Relaxed structures: P63mc ZnO(11-20) on Pca21 Bi2MoO6(100)

3 cells of ZnO(11-20) on 1 of Bi2MoO6(100), with [1-100] along [001]; the film is strained by +3.7% and −2.2% in the plane and −0.5% along its normal. The learned potential PET-MAD placed the film on the substrate, for up to three pairs of terminations. DFT then relaxed up to 6 Å on each side of the interface, with the rest of the substrate held and the rest of the film rigid, and the same atoms of each slab alone.

The interface (Bi28Mo14O168Zn84), relaxed in r2SCAN+rVV10:
294
Lattice="5.4732 0 0 0 16.1837 0 0 0 56" pbc="T T F"
O 0.641 2.631 6.654
O 3.973 4.407 6.7
Bi 2.608 1.427 7.59
Mo 5.419 3.985 7.553
O 0.845 5.534 7.746
Bi 2.945 6.802 7.784
O 1.353 0.148 8.659
O 2.049 3.17 8.799
O 3.936 0.397 8.926
O 1.659 8 8.937
O 4.317 8.051 8.861
O 4.774 3.413 9.143
O 4.006 11.87 9.308
O 3.322 5.587 9.518
O 0.697 13.583 9.451
Bi 2.605 14.966 9.922
Bi 0.158 6.933 10.138
Mo 5.433 12.153 10.244
Bi 5.423 1.206 10.276
Mo 2.899 3.902 10.258
Bi 2.876 9.364 10.259
O 0.657 10.473 10.402
O 3.328 2.275 10.89
O 1.552 4.372 11.265
O 2 12.529 11.415
O 1.579 16.036 11.486
O 1.621 8.087 11.629
O 4.366 8.083 11.57
O 4.278 16.048 11.631
O 4.766 12.605 11.845
O 4.264 4.445 11.868
O 0.501 2.339 12.583
O 3.389 10.415 12.566
Bi 2.804 1.132 12.875
Bi 0.058 9.381 12.888
Mo 2.824 12.169 12.906
Mo 0.102 4.055 13.034
Bi 2.813 6.828 13.082
Bi 0.018 14.916 13.1
O 0.602 5.826 13.289
O 3.249 13.889 13.358
O 1.467 11.854 14.019
O 2.032 3.781 14.116
O 1.545 0.02 14.304
O 4.35 8.12 14.316
O 4.282 0.02 14.405
O 1.613 8.12 14.394
O 4.769 3.781 14.594
O 4.203 11.854 14.691
O 3.339 5.826 15.421
O 0.512 13.889 15.351
Bi 0.076 6.828 15.628
Bi 2.755 14.916 15.61
Mo 2.839 4.055 15.676
Bi 0.018 1.268 15.837
Bi 2.813 9.356 15.819
Mo 0.102 12.129 15.771
O 0.602 10.358 16.026
O 3.249 2.294 16.095
O 1.467 4.33 16.756
O 2.032 12.403 16.853
O 1.545 16.163 17.041
O 1.613 8.064 17.131
O 4.35 8.064 17.053
O 4.282 16.163 17.143
O 4.769 12.403 17.331
O 4.203 4.33 17.428
O 0.512 2.294 18.089
O 3.339 10.358 18.158
Bi 2.755 1.268 18.347
Bi 0.076 9.356 18.365
Mo 2.839 12.129 18.413
Mo 0.102 4.055 18.508
Bi 2.813 6.828 18.556
Bi 0.018 14.916 18.574
O 0.602 5.826 18.763
O 3.249 13.889 18.833
O 1.467 11.854 19.494
O 2.032 3.781 19.59
O 1.545 0.02 19.779
O 4.35 8.12 19.79
O 4.282 0.02 19.88
O 1.613 8.12 19.869
O 4.769 3.781 20.068
O 4.203 11.854 20.165
O 0.512 13.889 20.826
O 3.339 5.826 20.895
Mo 2.831 4.019 21.149
Bi 0.047 6.858 21.133
Bi 2.684 14.793 21.067
Bi 2.806 9.39 21.261
Mo 0.085 12.15 21.277
Bi 5.462 1.128 21.351
O 3.266 2.268 21.541
O 0.67 10.428 21.572
O 1.41 4.212 22.196
O 2 12.638 22.429
O 1.664 8.163 22.633
O 4.375 8.159 22.556
O 1.525 15.989 22.596
O 4.278 15.965 22.703
O 4.15 4.32 22.844
O 4.707 12.476 22.758
O 0.358 2.266 23.757
Bi 2.787 1.021 23.925
Mo 0.05 4.104 23.899
O 3.346 10.457 23.864
O 0.565 5.884 24.042
Bi 0.174 9.413 23.96
Mo 2.688 12.129 24.026
Bi 2.934 7.039 24.057
Bi 5.455 14.792 24.193
O 3.54 13.46 24.851
O 2.02 3.899 24.953
O 1.253 11.895 24.97
O 4.443 8.103 25.312
O 1.463 16.165 25.335
O 4.291 0.032 25.388
O 1.609 8.166 25.35
O 4.704 4.016 25.493
Bi 0.159 1.492 26.113
Bi 0.305 6.716 26.196
Mo 2.673 4.031 26.602
O 3.058 5.892 26.596
O 3.113 2.26 26.902
O 1.126 4.124 27.423
Zn 3.395 1.009 28.444
O 5.334 1.556 28.472
Zn 3.497 6.331 28.5
O 5.271 7.223 28.478
O 3.315 9.86 28.463
O 5.219 12.566 28.475
O 3.355 15.313 28.515
O 3.606 4.342 28.573
Zn 3.566 11.701 28.635
Zn 4.978 9.079 28.728
Zn 4.964 14.401 28.678
Zn 5.308 3.478 28.756
Zn 0.699 6.386 30.049
O 2.541 7.102 30
Zn 2.438 9.104 30.02
Zn 0.677 11.848 30.011
Zn 2.471 14.511 30.021
Zn 0.719 0.917 30.102
O 2.52 1.724 30.073
Zn 2.559 3.684 30.113
O 0.631 9.847 30.082
O 2.51 12.524 30.059
O 0.628 15.152 30.094
O 0.741 4.428 30.201
O 5.266 7.129 31.647
Zn 3.421 0.976 31.666
O 5.258 1.708 31.67
O 3.441 4.434 31.709
Zn 3.424 6.411 31.662
Zn 5.216 9.115 31.706
O 3.368 9.796 31.653
Zn 3.391 11.788 31.675
O 5.236 12.482 31.676
Zn 5.209 14.459 31.714
O 3.38 15.188 31.684
Zn 5.258 3.682 31.756
Zn 0.676 0.995 33.285
O 2.514 1.714 33.268
Zn 2.512 3.693 33.284
O 0.689 4.432 33.319
Zn 0.671 6.409 33.273
O 2.516 7.114 33.26
Zn 2.501 9.097 33.278
O 0.661 9.806 33.286
Zn 0.662 11.79 33.277
O 2.501 12.497 33.279
Zn 2.495 14.481 33.282
O 0.659 15.2 33.286
Zn 3.399 1.004 34.883
O 5.242 1.713 34.882
Zn 5.237 3.701 34.884
O 3.398 4.409 34.884
Zn 3.399 6.398 34.883
O 5.242 7.107 34.882
Zn 5.237 9.096 34.884
O 3.398 9.804 34.884
Zn 3.399 11.793 34.883
O 5.242 12.502 34.882
Zn 5.237 14.49 34.884
O 3.398 15.198 34.884
Zn 0.662 1.004 36.491
O 2.505 1.713 36.49
Zn 2.5 3.701 36.492
O 0.661 4.409 36.492
Zn 0.662 6.398 36.491
O 2.505 7.107 36.49
Zn 2.5 9.096 36.492
O 0.661 9.804 36.492
Zn 0.662 11.793 36.491
O 2.505 12.502 36.49
Zn 2.5 14.49 36.492
O 0.661 15.198 36.492
Zn 3.399 1.004 38.099
O 5.242 1.713 38.098
Zn 5.237 3.701 38.1
O 3.398 4.409 38.1
Zn 3.399 6.398 38.099
O 5.242 7.107 38.098
Zn 5.237 9.096 38.1
O 3.398 9.804 38.1
Zn 3.399 11.793 38.099
O 5.242 12.502 38.098
Zn 5.237 14.49 38.1
O 3.398 15.198 38.1
Zn 0.662 1.004 39.707
O 2.505 1.713 39.706
Zn 2.5 3.701 39.708
O 0.661 4.409 39.708
Zn 0.662 6.398 39.707
O 2.505 7.107 39.706
Zn 2.5 9.096 39.708
O 0.661 9.804 39.708
Zn 0.662 11.793 39.707
O 2.505 12.502 39.706
Zn 2.5 14.49 39.708
O 0.661 15.198 39.708
Zn 3.399 1.004 41.315
O 5.242 1.713 41.314
Zn 5.237 3.701 41.316
O 3.398 4.409 41.316
Zn 3.399 6.398 41.315
O 5.242 7.107 41.314
Zn 5.237 9.096 41.316
O 3.398 9.804 41.316
Zn 3.399 11.793 41.315
O 5.242 12.502 41.314
Zn 5.237 14.49 41.316
O 3.398 15.198 41.316
Zn 0.662 1.004 42.923
O 2.505 1.713 42.922
Zn 2.5 3.701 42.925
O 0.661 4.409 42.925
Zn 0.662 6.398 42.923
O 2.505 7.107 42.922
Zn 2.5 9.096 42.925
O 0.661 9.804 42.925
Zn 0.662 11.793 42.923
O 2.505 12.502 42.922
Zn 2.5 14.49 42.925
O 0.661 15.198 42.925
Zn 3.399 1.004 44.531
O 5.242 1.713 44.531
Zn 5.237 3.701 44.533
O 3.398 4.409 44.533
Zn 3.399 6.398 44.531
O 5.242 7.107 44.531
Zn 5.237 9.096 44.533
O 3.398 9.804 44.533
Zn 3.399 11.793 44.531
O 5.242 12.502 44.531
Zn 5.237 14.49 44.533
O 3.398 15.198 44.533
Zn 0.682 0.989 46.111
O 2.52 1.705 46.143
Zn 2.482 3.687 46.112
O 0.644 4.402 46.145
Zn 0.682 6.383 46.111
O 2.52 7.1 46.143
Zn 2.482 9.082 46.112
O 0.644 9.796 46.145
Zn 0.682 11.778 46.111
O 2.52 12.494 46.143
Zn 2.482 14.476 46.112
O 0.644 15.191 46.145
O 5.27 1.718 47.737
O 3.365 4.414 47.74
O 5.27 7.112 47.737
O 3.365 9.809 47.74
O 5.27 12.507 47.737
O 3.365 15.204 47.74
Zn 3.45 0.998 47.784
Zn 5.186 3.696 47.785
Zn 3.45 6.393 47.784
Zn 5.186 9.091 47.785
Zn 3.45 11.787 47.784
Zn 5.186 14.485 47.785
Zn 0.899 0.845 49.091
Zn 2.265 3.545 49.097
Zn 0.899 6.24 49.091
Zn 2.265 8.939 49.097
Zn 0.899 11.634 49.091
Zn 2.265 14.334 49.097
O 2.532 1.726 49.331
O 0.63 4.422 49.333
O 2.532 7.121 49.331
O 0.63 9.817 49.333
O 2.532 12.515 49.331
O 0.63 15.211 49.333
